Relaxed structures from a DFT study of interstitial F at the C core of the basal 90° Shockley partial in SiC (P63mc)

They can include metastable forms and reference structures, such as a clean host or a free molecule. Learned potentials proposed many of the starting structures, and made any amorphous part.

The host after the guest has left (448 C and 448 Si atoms), relaxed in r2SCAN:
896
Lattice="19.5304 -20.1947 -1.4829 17.7455 20.1947 1.5496 0 0 12.3107" pbc="T T T"
Si 6.92 -4.881 -0.057
C 6.969 -3.035 -0.147
C 19.107 -17.976 -0.009
Si 20.908 -17.355 -0.003
C 20.992 -15.46 0.011
C 15.694 -15.424 -0.002
Si 17.468 -14.803 0.008
Si 22.786 -14.84 0.014
C 17.503 -12.909 0.023
C 22.821 -12.932 0.032
Si 15.74 -12.274 0.02
Si 21.048 -12.294 0.031
Si 26.395 -12.321 0.045
C 10.43 -10.408 0.02
C 15.737 -10.394 0.032
C 21.056 -10.397 0.044
Si 13.964 -9.772 0.029
Si 19.275 -9.764 0.042
C 8.645 -7.944 0.002
C 13.939 -7.892 0.04
Si 10.411 -7.331 0.031
Si 15.696 -7.256 0.05
C 10.394 -5.472 0.049
C 31.808 -5.317 0.035
Si 28.177 -4.576 0.04
C 33.729 -2.813 0.009
C 28.167 -2.601 0.007
Si 5.276 -2.35 -0.043
Si 31.962 -2.149 -0.01
C 26.402 -10.401 0.052
Si 24.622 -9.754 0.052
C 19.251 -7.866 0.055
C 24.616 -7.836 0.064
C 29.971 -7.825 0.054
Si 21.024 -7.235 0.062
Si 26.399 -7.18 0.066
C 15.643 -5.372 0.069
C 20.969 -5.343 0.08
C 26.382 -5.259 0.08
Si 12.124 -4.79 0.058
Si 17.393 -4.728 0.076
Si 22.738 -4.696 0.09
C 12.056 -2.899 0.088
C 17.281 -2.835 0.097
C 22.622 -2.802 0.119
Si 10.29 -2.312 0.069
Si 15.486 -2.217 0.099
Si 20.796 -2.189 0.108
Si 26.225 -2.076 0.131
C 5.663 -0.515 0.144
C 15.276 -0.331 0.124
C 20.582 -0.306 0.126
Si 18.778 0.321 0.111
C 10.06 -0.419 0.168
Si 13.459 0.287 0.15
Si 24.05 0.368 0.189
C 25.844 -0.221 0.298
C 7.166 -0.532 0.941
C 29.62 -0.193 1.312
Si 7.693 -2.36 1.401
Si 31.41 0.387 1.438
Si 6.822 2.73 1.425
Si 18.25 -17.337 1.532
C 18.335 -15.445 1.546
Si 14.838 -14.774 1.539
Si 7.764 -7.341 1.534
C 7.762 -5.481 1.512
C 4.387 -2.934 1.5
C 30.995 -2.758 1.541
Si 2.676 -2.24 1.492
Si 34.661 -2.188 1.543
Si 29.206 -2.05 1.507
C 2.854 -0.342 1.484
C 34.874 -0.294 1.508
Si 4.644 0.253 1.506
Si 36.677 0.327 1.529
C 4.95 2.145 1.471
C 31.589 2.276 1.509
Si 33.364 2.882 1.528
Si 28.171 3.024 1.53
C 6.839 4.653 1.485
C 28.184 4.873 1.544
Si 8.642 5.286 1.547
Si 29.953 5.455 1.545
C 8.644 7.218 1.548
Si 10.432 10.439 1.544
C 15.795 12.307 1.536
C 21.092 12.272 1.542
Si 17.578 12.925 1.536
Si 22.864 12.873 1.541
Si 12.239 12.975 1.533
C 22.891 14.743 1.523
C 17.633 14.816 1.52
Si 19.423 15.437 1.519
Si 14.093 15.484 1.515
C 19.538 17.333 1.498
Si 17.799 17.988 1.494
Si 20.118 -14.819 1.552
C 25.496 -12.957 1.575
C 14.86 -12.891 1.556
C 20.157 -12.919 1.567
Si 13.094 -12.265 1.553
Si 18.388 -12.286 1.565
Si 23.719 -12.305 1.574
C 13.087 -10.397 1.564
C 18.391 -10.396 1.577
C 23.729 -10.397 1.587
Si 11.312 -9.793 1.56
Si 16.616 -9.764 1.574
Si 21.946 -9.761 1.586
Si 27.293 -9.751 1.595
C 11.297 -7.928 1.564
C 16.589 -7.874 1.587
C 21.929 -7.856 1.599
C 27.296 -7.822 1.602
Si 13.049 -7.283 1.577
Si 18.353 -7.244 1.595
Si 23.708 -7.214 1.606
Si 29.078 -7.171 1.592
C 13.008 -5.405 1.593
C 18.295 -5.356 1.613
C 23.666 -5.314 1.624
C 29.09 -5.236 1.581
Si 9.501 -4.833 1.563
Si 14.746 -4.745 1.607
Si 20.054 -4.716 1.622
Si 30.92 -4.66 1.571
Si 25.445 -4.648 1.63
C 9.457 -2.937 1.589
C 14.641 -2.852 1.63
C 19.936 -2.823 1.644
Si 12.853 -2.246 1.637
Si 18.128 -2.202 1.638
C 10.536 2.125 1.615
C 15.95 2.204 1.627
C 21.256 2.228 1.635
C 26.436 2.391 1.637
Si 12.327 2.784 1.621
Si 17.712 2.837 1.624
Si 22.994 2.875 1.639
C 12.256 4.685 1.587
C 17.625 4.725 1.601
C 22.928 4.76 1.606
Si 14.036 5.338 1.591
Si 19.388 5.363 1.6
Si 24.67 5.432 1.595
C 14.002 7.244 1.572
C 19.345 7.254 1.58
C 24.648 7.302 1.576
C 29.958 7.325 1.561
Si 12.214 7.87 1.565
Si 17.564 7.877 1.575
Si 22.873 7.892 1.578
Si 28.184 7.928 1.562
C 12.21 9.782 1.551
C 17.551 9.767 1.558
C 22.858 9.763 1.563
Si 15.777 10.406 1.552
Si 21.088 10.388 1.558
Si 26.399 10.386 1.563
C 25.352 -2.748 1.667
Si 23.489 -2.159 1.663
C 12.568 -0.366 1.706
C 17.928 -0.316 1.651
C 23.223 -0.28 1.713
Si 16.118 0.311 1.656
Si 21.424 0.336 1.67
Si 10.691 0.228 1.761
Si 26.626 0.545 1.88
Si 7.173 0.211 2.748
Si 28.833 0.552 2.816
Si 6.901 -4.864 3.041
C 6.936 -3.004 2.989
Si 5.252 -2.286 3.038
C 32.235 -0.262 2.991
Si 2.027 0.31 3.026
Si 34.033 0.348 3.043
C 7.649 2.084 2.972
C 2.241 2.201 3.019
C 29.013 2.398 3.048
Si 4.062 2.813 3.014
C 4.136 4.711 3.033
Si 5.942 5.317 3.032
C 16.884 17.357 3.038
C 19.106 -17.975 3.073
Si 20.906 -17.353 3.081
C 20.992 -15.459 3.091
C 15.695 -15.424 3.077
Si 17.47 -14.804 3.086
Si 22.786 -14.837 3.095
C 17.504 -12.91 3.101
C 22.822 -12.931 3.111
Si 15.74 -12.274 3.097
Si 21.048 -12.294 3.109
Si 26.394 -12.322 3.123
C 10.429 -10.407 3.095
C 15.737 -10.394 3.109
C 21.056 -10.397 3.122
C 26.401 -10.403 3.13
Si 13.963 -9.771 3.104
Si 19.275 -9.764 3.119
Si 24.621 -9.755 3.13
C 8.644 -7.942 3.077
C 13.938 -7.891 3.114
C 19.252 -7.866 3.132
C 24.616 -7.836 3.142
C 29.971 -7.826 3.131
Si 10.407 -7.324 3.092
Si 15.695 -7.255 3.125
Si 21.024 -7.235 3.14
Si 26.399 -7.181 3.144
C 10.386 -5.46 3.096
C 15.64 -5.371 3.143
C 31.808 -5.317 3.113
Si 12.121 -4.795 3.131
Si 28.177 -4.576 3.117
C 33.729 -2.813 3.088
C 28.168 -2.601 3.084
Si 31.963 -2.149 3.068
C 5.415 -0.387 3.052
C 34.209 2.238 3.067
Si 9.536 2.677 3.113
Si 30.772 2.946 3.055
C 9.528 4.618 3.103
C 14.946 4.711 3.135
C 20.284 4.735 3.144
C 25.552 4.833 3.135
C 30.817 4.82 3.08
Si 11.326 5.295 3.116
Si 16.719 5.353 3.135
Si 22.038 5.38 3.141
Si 27.306 5.47 3.093
C 11.315 7.22 3.101
C 16.677 7.25 3.116
C 22.001 7.265 3.12
C 27.299 7.331 3.099
Si 9.536 7.864 3.089
Si 14.891 7.873 3.11
Si 20.224 7.878 3.117
Si 25.524 7.915 3.111
C 9.539 9.787 3.082
C 14.884 9.772 3.093
C 20.207 9.76 3.1
C 25.513 9.776 3.103
Si 13.107 10.418 3.087
Si 18.436 10.396 3.095
Si 23.739 10.384 3.099
C 13.124 12.329 3.074
C 18.448 12.289 3.078
C 23.737 12.257 3.084
Si 14.916 12.943 3.072
Si 20.223 12.901 3.078
C 14.968 14.839 3.057
C 20.266 14.784 3.063
Si 22.043 15.382 3.066
Si 16.769 15.46 3.056
C 20.969 -5.343 3.157
C 26.383 -5.259 3.158
Si 17.39 -4.727 3.152
Si 22.738 -4.696 3.168
C 12.047 -2.911 3.159
C 17.274 -2.834 3.172
C 22.623 -2.802 3.196
Si 10.276 -2.355 3.171
Si 15.476 -2.215 3.172
Si 20.796 -2.189 3.186
Si 26.226 -2.076 3.209
C 15.252 -0.33 3.196
C 20.582 -0.305 3.204
Si 13.418 0.282 3.227
Si 18.778 0.322 3.188
C 13.257 2.176 3.169
C 18.615 2.214 3.166
C 23.873 2.259 3.184
Si 15.031 2.819 3.161
Si 20.366 2.85 3.168
Si 25.576 2.971 3.173
Si 24.052 0.368 3.266
C 9.829 -0.527 3.415
C 25.845 -0.221 3.375
C 8.233 -0.563 4.043
C 29.621 -0.193 4.391
Si 7.853 -2.392 4.476
Si 31.411 0.387 4.517
Si 6.765 2.765 4.524
Si 18.252 -17.337 4.614
C 23.664 -15.478 4.637
C 18.336 -15.445 4.626
Si 14.838 -14.774 4.617
Si 20.12 -14.82 4.634
C 14.86 -12.89 4.633
C 20.158 -12.92 4.646
Si 13.094 -12.264 4.63
Si 18.389 -12.286 4.643
C 13.087 -10.396 4.64
Si 11.311 -9.792 4.633
C 11.293 -7.924 4.633
Si 7.762 -7.347 4.612
C 7.768 -5.491 4.588
Si 30.92 -4.659 4.649
C 4.39 -2.902 4.579
C 30.995 -2.758 4.619
Si 2.674 -2.227 4.578
Si 34.658 -2.187 4.625
Si 29.206 -2.05 4.585
C 2.858 -0.329 4.573
C 34.869 -0.293 4.593
Si 4.656 0.289 4.569
Si 36.669 0.329 4.619
C 4.92 2.178 4.561
C 31.59 2.276 4.588
Si 33.365 2.882 4.607
Si 28.171 3.024 4.607
C 6.822 4.672 4.575
C 28.184 4.873 4.622
Si 8.631 5.282 4.628
Si 29.953 5.456 4.623
C 8.642 7.215 4.627
C 13.997 7.239 4.649
C 29.957 7.326 4.639
Si 12.209 7.864 4.64
Si 28.183 7.928 4.639
C 12.208 9.777 4.626
C 17.55 9.766 4.636
C 22.857 9.763 4.64
Si 10.431 10.438 4.62
Si 15.777 10.405 4.63
Si 21.087 10.388 4.636
Si 26.398 10.388 4.639
C 15.794 12.306 4.614
C 21.091 12.27 4.621
Si 17.577 12.924 4.614
Si 22.862 12.87 4.622
Si 12.239 12.975 4.61
C 22.885 14.737 4.609
C 17.63 14.816 4.6
Si 19.417 15.437 4.6
Si 14.093 15.484 4.593
C 19.526 17.334 4.587
Si 17.789 17.988 4.579
C 17.974 19.884 4.563
C 25.495 -12.951 4.658
Si 23.718 -12.304 4.655
C 18.391 -10.397 4.654
C 23.728 -10.397 4.666
Si 16.616 -9.764 4.651
Si 21.945 -9.761 4.664
Si 27.293 -9.752 4.673
C 16.588 -7.874 4.663
C 21.929 -7.856 4.677
C 27.295 -7.822 4.68
Si 13.049 -7.286 4.651
Si 18.352 -7.244 4.672
Si 23.707 -7.214 4.683
Si 29.078 -7.172 4.669
C 13.008 -5.412 4.666
C 18.294 -5.356 4.688
C 23.666 -5.314 4.701
C 29.09 -5.236 4.658
Si 9.527 -4.894 4.65
Si 14.745 -4.747 4.682
Si 20.054 -4.716 4.699
Si 25.445 -4.648 4.707
C 9.535 -3.059 4.691
C 14.639 -2.854 4.705
C 19.935 -2.823 4.72
C 25.352 -2.748 4.744
Si 12.849 -2.254 4.712
Si 18.126 -2.202 4.712
Si 23.489 -2.159 4.74
C 17.925 -0.317 4.724
Si 16.11 0.309 4.726
Si 21.426 0.336 4.747
C 10.509 2.092 4.689
C 15.949 2.202 4.702
C 21.258 2.228 4.712
C 26.436 2.391 4.715
Si 12.309 2.772 4.692
Si 17.711 2.836 4.7
Si 22.994 2.876 4.716
C 12.244 4.673 4.663
C 17.624 4.725 4.678
C 22.929 4.76 4.684
Si 14.029 5.332 4.666
Si 19.387 5.362 4.678
Si 24.67 5.432 4.672
C 19.344 7.254 4.658
C 24.648 7.302 4.653
Si 17.564 7.876 4.653
Si 22.873 7.892 4.655
C 12.553 -0.373 4.785
C 23.224 -0.281 4.79
Si 10.673 0.196 4.881
Si 26.626 0.545 4.958
Si 7.455 0.208 5.797
Si 28.832 0.552 5.893
C 5.588 -0.368 6.031
C 7.684 2.102 6.038
Si 6.924 -4.852 6.114
C 6.996 -2.977 6.052
Si 5.312 -2.263 6.085
Si 31.962 -2.149 6.147
C 32.235 -0.262 6.072
Si 2.043 0.314 6.111
Si 34.034 0.348 6.127
C 2.24 2.206 6.107
C 34.21 2.239 6.147
C 29.012 2.398 6.126
Si 4.056 2.822 6.105
Si 30.771 2.946 6.132
Si 5.937 5.327 6.121
C 14.967 14.839 6.136
C 20.271 14.793 6.143
Si 22.047 15.402 6.142
Si 16.768 15.46 6.137
C 16.881 17.358 6.123
C 19.112 -17.974 6.157
Si 20.914 -17.355 6.168
C 20.994 -15.46 6.175
C 15.694 -15.423 6.154
Si 17.468 -14.803 6.164
Si 22.789 -14.842 6.183
C 17.503 -12.909 6.178
C 22.823 -12.933 6.194
Si 15.74 -12.274 6.175
Si 21.049 -12.294 6.189
Si 26.395 -12.321 6.204
C 10.431 -10.407 6.172
C 15.737 -10.394 6.186
C 21.056 -10.398 6.2
C 26.402 -10.402 6.209
Si 13.963 -9.773 6.182
Si 19.275 -9.764 6.197
Si 24.622 -9.754 6.208
C 8.645 -7.948 6.154
C 13.938 -7.893 6.19
C 19.251 -7.867 6.209
C 24.616 -7.836 6.22
C 29.971 -7.825 6.209
Si 10.415 -7.345 6.176
Si 15.695 -7.256 6.202
Si 21.023 -7.235 6.217
Si 26.399 -7.181 6.222
C 10.402 -5.495 6.187
C 15.641 -5.372 6.218
C 20.969 -5.343 6.234
C 26.382 -5.259 6.236
C 31.808 -5.317 6.191
Si 12.132 -4.811 6.212
Si 17.39 -4.728 6.229
Si 22.738 -4.696 6.245
Si 28.177 -4.576 6.195
C 12.075 -2.927 6.246
C 17.276 -2.835 6.247
C 33.728 -2.812 6.169
C 28.168 -2.601 6.162
Si 15.479 -2.217 6.246
C 13.255 2.172 6.237
C 18.617 2.214 6.241
Si 9.55 2.691 6.189
Si 15.03 2.818 6.233
Si 20.367 2.85 6.245
C 9.535 4.625 6.181
C 14.945 4.71 6.21
C 20.284 4.735 6.221
C 25.552 4.833 6.212
C 30.817 4.82 6.157
Si 11.328 5.297 6.194
Si 16.719 5.352 6.211
Si 22.038 5.38 6.218
Si 27.306 5.47 6.17
C 11.316 7.22 6.18
C 16.677 7.25 6.193
C 22.001 7.265 6.197
C 27.3 7.331 6.177
Si 9.536 7.864 6.166
Si 14.89 7.872 6.186
Si 20.224 7.879 6.194
Si 25.524 7.915 6.188
C 9.539 9.787 6.159
C 14.884 9.771 6.17
C 20.207 9.761 6.178
C 25.513 9.775 6.179
Si 13.106 10.416 6.163
Si 18.437 10.398 6.172
Si 23.739 10.382 6.178
C 13.123 12.328 6.151
C 18.45 12.292 6.156
C 23.737 12.253 6.163
Si 14.915 12.943 6.15
Si 20.226 12.907 6.156
C 22.623 -2.802 6.273
Si 10.31 -2.398 6.261
Si 20.796 -2.19 6.261
Si 26.226 -2.076 6.287
C 15.257 -0.332 6.268
C 20.584 -0.306 6.278
Si 13.426 0.279 6.297
Si 18.781 0.321 6.26
Si 24.051 0.368 6.344
C 23.873 2.259 6.262
Si 25.575 2.971 6.251
C 9.889 -0.564 6.533
C 25.845 -0.221 6.453
C 8.31 -0.558 7.207
C 29.618 -0.193 7.468
C 4.43 -2.883 7.638
Si 7.887 -2.388 7.568
Si 2.706 -2.223 7.646
C 2.938 -0.327 7.631
Si 4.77 0.282 7.61
Si 31.408 0.388 7.594
C 4.954 2.171 7.633
Si 6.794 2.762 7.603
C 17.985 19.886 7.649
Si 18.249 -17.334 7.69
C 18.334 -15.443 7.702
Si 14.837 -14.774 7.694
Si 20.117 -14.818 7.711
C 25.499 -12.959 7.739
C 14.86 -12.891 7.711
C 20.156 -12.919 7.724
Si 13.095 -12.266 7.708
Si 18.387 -12.285 7.72
Si 23.721 -12.306 7.734
C 13.089 -10.399 7.718
C 18.391 -10.396 7.732
C 23.73 -10.398 7.744
Si 11.314 -9.798 7.714
Si 16.615 -9.764 7.729
Si 21.946 -9.761 7.742
C 11.299 -7.936 7.717
C 16.587 -7.874 7.741
Si 7.765 -7.349 7.687
Si 13.052 -7.292 7.731
Si 18.352 -7.245 7.749
Si 29.078 -7.171 7.747
C 7.775 -5.492 7.665
C 13.017 -5.42 7.747
C 29.089 -5.236 7.736
Si 9.538 -4.911 7.732
Si 30.92 -4.659 7.727
C 30.994 -2.758 7.697
Si 34.662 -2.186 7.705
Si 29.205 -2.05 7.663
C 34.879 -0.293 7.676
Si 36.686 0.33 7.705
C 31.589 2.277 7.665
Si 33.363 2.883 7.685
Si 28.171 3.024 7.685
C 6.833 4.67 7.654
C 12.25 4.676 7.739
C 28.184 4.873 7.699
Si 8.638 5.287 7.706
Si 14.033 5.334 7.743
Si 24.67 5.432 7.749
Si 29.953 5.456 7.7
C 8.644 7.219 7.705
C 13.999 7.241 7.727
C 19.345 7.255 7.735
C 24.648 7.301 7.731
C 29.958 7.326 7.716
Si 12.211 7.867 7.717
Si 17.565 7.878 7.729
Si 22.873 7.892 7.733
Si 28.184 7.928 7.716
C 12.209 9.779 7.703
C 17.551 9.768 7.713
C 22.857 9.763 7.718
Si 10.432 10.439 7.697
Si 15.777 10.406 7.706
Si 21.089 10.391 7.714
Si 26.398 10.384 7.717
C 15.796 12.308 7.692
C 21.096 12.277 7.698
Si 17.579 12.927 7.692
Si 22.868 12.88 7.697
Si 12.239 12.975 7.687
C 17.633 14.819 7.679
C 22.9 14.755 7.68
Si 19.421 15.442 7.68
Si 14.092 15.484 7.672
C 19.532 17.339 7.669
Si 17.793 17.99 7.662
Si 27.294 -9.75 7.751
C 21.929 -7.856 7.754
C 27.296 -7.821 7.757
Si 23.707 -7.214 7.761
C 18.294 -5.357 7.766
C 23.665 -5.314 7.779
Si 14.751 -4.751 7.761
Si 20.054 -4.717 7.776
Si 25.445 -4.648 7.785
C 9.558 -3.08 7.778
C 14.656 -2.858 7.784
C 19.937 -2.824 7.796
C 25.352 -2.748 7.822
Si 12.873 -2.259 7.793
Si 18.13 -2.203 7.788
Si 23.488 -2.159 7.818
C 17.935 -0.318 7.796
Si 16.128 0.309 7.794
Si 21.424 0.336 7.824
C 10.53 2.087 7.76
C 15.955 2.203 7.773
C 21.257 2.227 7.79
C 26.435 2.391 7.792
Si 12.322 2.773 7.766
Si 17.714 2.837 7.774
Si 22.994 2.875 7.794
C 17.626 4.726 7.754
C 22.928 4.76 7.762
Si 19.389 5.363 7.755
C 12.598 -0.374 7.863
C 23.223 -0.281 7.868
Si 10.729 0.183 7.97
Si 26.625 0.545 8.036
Si 7.535 0.213 8.899
Si 28.831 0.552 8.971
C 7.015 -2.98 9.128
C 5.666 -0.374 9.122
C 32.233 -0.262 9.148
C 7.723 2.104 9.116
C 19.11 -17.973 9.226
Si 20.913 -17.354 9.236
C 20.993 -15.46 9.247
C 15.693 -15.423 9.232
Si 17.467 -14.802 9.242
C 8.648 -7.953 9.229
Si 6.934 -4.856 9.193
C 33.727 -2.813 9.245
C 28.167 -2.601 9.24
Si 5.336 -2.266 9.163
Si 31.962 -2.149 9.224
Si 2.119 0.308 9.192
Si 34.031 0.35 9.201
C 2.269 2.199 9.19
C 34.208 2.24 9.224
C 29.012 2.398 9.204
Si 4.095 2.794 9.195
Si 30.77 2.947 9.21
C 4.148 4.699 9.204
C 30.816 4.82 9.235
Si 5.95 5.313 9.206
Si 27.306 5.471 9.248
Si 9.539 7.868 9.243
C 9.541 9.79 9.237
C 14.885 9.774 9.247
Si 13.107 10.419 9.24
Si 18.439 10.4 9.249
C 13.124 12.33 9.228
C 18.454 12.295 9.233
C 23.738 12.255 9.238
Si 14.916 12.944 9.227
Si 20.231 12.912 9.233
C 14.969 14.839 9.214
C 20.282 14.801 9.218
Si 22.064 15.414 9.213
Si 16.77 15.462 9.215
C 16.884 17.359 9.202
Si 22.789 -14.843 9.254
C 17.503 -12.908 9.256
C 22.822 -12.934 9.267
Si 15.74 -12.274 9.253
Si 21.048 -12.294 9.265
Si 26.397 -12.319 9.28
C 10.432 -10.409 9.252
C 15.737 -10.394 9.265
C 21.056 -10.397 9.277
C 26.403 -10.401 9.286
Si 13.963 -9.773 9.262
Si 19.275 -9.764 9.274
Si 24.622 -9.753 9.285
C 13.938 -7.893 9.273
C 19.251 -7.866 9.287
C 24.616 -7.835 9.297
C 29.972 -7.824 9.286
Si 10.418 -7.349 9.257
Si 15.695 -7.257 9.282
Si 21.023 -7.235 9.295
Si 26.399 -7.18 9.3
C 10.409 -5.499 9.271
C 15.643 -5.374 9.299
C 20.968 -5.343 9.312
C 26.382 -5.258 9.313
C 31.808 -5.317 9.268
Si 12.141 -4.817 9.291
Si 17.393 -4.729 9.308
Si 22.738 -4.696 9.323
Si 28.177 -4.576 9.273
C 12.099 -2.938 9.324
C 17.284 -2.837 9.326
Si 10.342 -2.411 9.338
Si 15.492 -2.219 9.325
Si 20.795 -2.19 9.34
C 15.297 -0.333 9.337
Si 18.778 0.321 9.34
C 13.279 2.179 9.307
C 18.614 2.213 9.32
C 23.873 2.259 9.34
Si 9.585 2.704 9.26
Si 15.044 2.825 9.307
Si 20.365 2.849 9.323
Si 25.575 2.971 9.328
C 9.548 4.634 9.256
C 14.953 4.716 9.286
C 20.284 4.735 9.299
C 25.552 4.833 9.29
Si 11.339 5.306 9.271
Si 16.724 5.355 9.288
Si 22.038 5.38 9.296
C 11.321 7.227 9.258
C 16.68 7.253 9.27
C 22.001 7.265 9.275
C 27.3 7.332 9.254
Si 14.894 7.876 9.262
Si 20.225 7.88 9.272
Si 25.524 7.913 9.266
C 20.208 9.763 9.255
C 25.513 9.773 9.257
Si 23.739 10.383 9.254
C 22.622 -2.802 9.351
Si 26.225 -2.076 9.364
C 20.582 -0.306 9.358
Si 13.493 0.286 9.354
Si 24.05 0.368 9.422
C 25.843 -0.221 9.531
C 9.979 -0.577 9.6
C 8.446 -0.552 10.266
C 29.618 -0.193 10.546
Si 7.892 -2.383 10.644
C 7.78 -5.508 10.737
C 4.421 -2.901 10.702
Si 2.712 -2.228 10.725
Si 29.205 -2.05 10.74
C 3.011 -0.337 10.742
C 34.878 -0.293 10.742
Si 31.408 0.388 10.671
C 5.011 2.145 10.739
C 31.588 2.277 10.743
Si 6.861 2.726 10.7
C 6.853 4.652 10.74
Si 14.092 15.484 10.749
C 19.548 17.344 10.738
Si 17.807 17.991 10.735
C 18.03 19.886 10.726
Si 18.249 -17.336 10.764
C 18.334 -15.444 10.778
Si 14.837 -14.774 10.772
Si 20.117 -14.819 10.786
C 25.497 -12.957 10.811
C 14.86 -12.89 10.789
C 20.156 -12.919 10.8
Si 13.094 -12.265 10.786
Si 18.388 -12.285 10.798
Si 23.72 -12.305 10.808
C 13.088 -10.397 10.798
C 18.391 -10.396 10.81
C 23.729 -10.397 10.82
Si 11.312 -9.795 10.795
Si 16.615 -9.764 10.807
Si 21.946 -9.761 10.819
Si 27.294 -9.75 10.828
C 11.296 -7.929 10.803
C 16.588 -7.874 10.82
C 21.929 -7.856 10.832
C 27.296 -7.821 10.835
Si 7.767 -7.357 10.762
Si 13.051 -7.288 10.815
Si 18.353 -7.245 10.828
Si 23.707 -7.214 10.839
Si 29.078 -7.171 10.825
C 13.014 -5.413 10.835
C 18.295 -5.357 10.845
C 29.089 -5.236 10.814
Si 9.537 -4.905 10.81
Si 14.753 -4.751 10.842
Si 30.92 -4.659 10.804
C 9.556 -3.076 10.846
C 30.994 -2.758 10.774
Si 34.663 -2.187 10.777
Si 4.916 0.248 10.765
Si 36.684 0.33 10.765
C 10.581 2.118 10.819
Si 12.353 2.797 10.835
Si 33.362 2.883 10.762
Si 28.171 3.024 10.763
C 12.267 4.693 10.816
C 17.625 4.726 10.833
C 22.928 4.759 10.839
C 28.184 4.873 10.777
Si 8.65 5.294 10.782
Si 14.044 5.344 10.82
Si 19.389 5.363 10.833
Si 24.67 5.432 10.828
Si 29.953 5.455 10.778
C 8.647 7.223 10.781
C 14.005 7.248 10.803
C 19.345 7.255 10.813
C 24.648 7.301 10.809
C 29.959 7.325 10.794
Si 12.216 7.873 10.794
Si 17.565 7.879 10.807
Si 22.873 7.892 10.81
Si 28.185 7.927 10.795
C 12.211 9.784 10.781
C 17.552 9.769 10.79
C 22.858 9.763 10.795
Si 10.432 10.44 10.775
Si 15.778 10.407 10.784
Si 21.09 10.392 10.791
Si 26.399 10.381 10.793
C 15.797 12.309 10.769
C 21.098 12.277 10.775
Si 17.581 12.928 10.769
Si 22.87 12.88 10.773
Si 12.239 12.975 10.765
C 17.638 14.82 10.754
C 22.907 14.756 10.754
Si 19.428 15.445 10.754
C 23.665 -5.314 10.856
Si 20.055 -4.717 10.855
Si 25.445 -4.648 10.863
C 14.663 -2.86 10.865
C 19.937 -2.824 10.876
C 25.352 -2.748 10.9
Si 12.887 -2.257 10.868
Si 18.13 -2.203 10.87
Si 23.488 -2.159 10.896
C 12.697 -0.368 10.903
C 17.932 -0.318 10.881
C 23.222 -0.281 10.946
Si 16.124 0.31 10.883
Si 21.423 0.336 10.903
C 15.951 2.204 10.857
C 21.256 2.227 10.868
C 26.435 2.391 10.87
Si 17.713 2.837 10.855
Si 22.993 2.875 10.872
Si 10.913 0.222 10.965
Si 26.625 0.545 11.114
Si 8.326 0.211 12.04
Si 28.831 0.552 12.049
C 32.235 -0.262 12.224
Si 2.071 0.308 12.242
C 7.859 2.103 12.202
Si 34.033 0.349 12.274
C 2.254 2.2 12.252
C 34.208 2.239 12.299
C 29.012 2.398 12.281
Si 4.08 2.801 12.254
Si 9.639 2.764 12.334
Si 30.771 2.946 12.288
C 4.143 4.704 12.269
C 9.575 4.668 12.331
C 30.816 4.82 12.313
Si 5.948 5.316 12.27
Si 11.354 5.324 12.349
Si 27.306 5.47 12.326
C 11.328 7.237 12.334
C 16.679 7.252 12.348
C 27.3 7.331 12.333
Si 9.541 7.868 12.322
Si 14.894 7.877 12.342
Si 20.224 7.879 12.349
Si 25.524 7.915 12.344
C 9.541 9.79 12.315
C 14.885 9.774 12.326
C 20.208 9.762 12.332
C 25.514 9.775 12.336
Si 13.107 10.419 12.32
Si 18.438 10.399 12.327
Si 23.739 10.382 12.332
C 13.124 12.33 12.307
C 18.452 12.293 12.311
C 23.738 12.253 12.315
Si 14.916 12.943 12.305
Si 20.229 12.907 12.31
C 14.969 14.839 12.29
C 20.279 14.794 12.293
Si 22.059 15.4 12.285
Si 16.77 15.46 12.289
C 16.886 17.358 12.272
C 13.264 2.18 12.399
C 18.614 2.214 12.399
C 23.873 2.259 12.417
Si 15.037 2.823 12.393
Si 20.365 2.849 12.402
Si 25.575 2.971 12.406
C 14.95 4.715 12.367
C 20.284 4.735 12.377
C 25.552 4.833 12.368
Si 16.722 5.354 12.367
Si 22.038 5.38 12.374
C 22.001 7.265 12.353
C 18.002 19.884 13.782
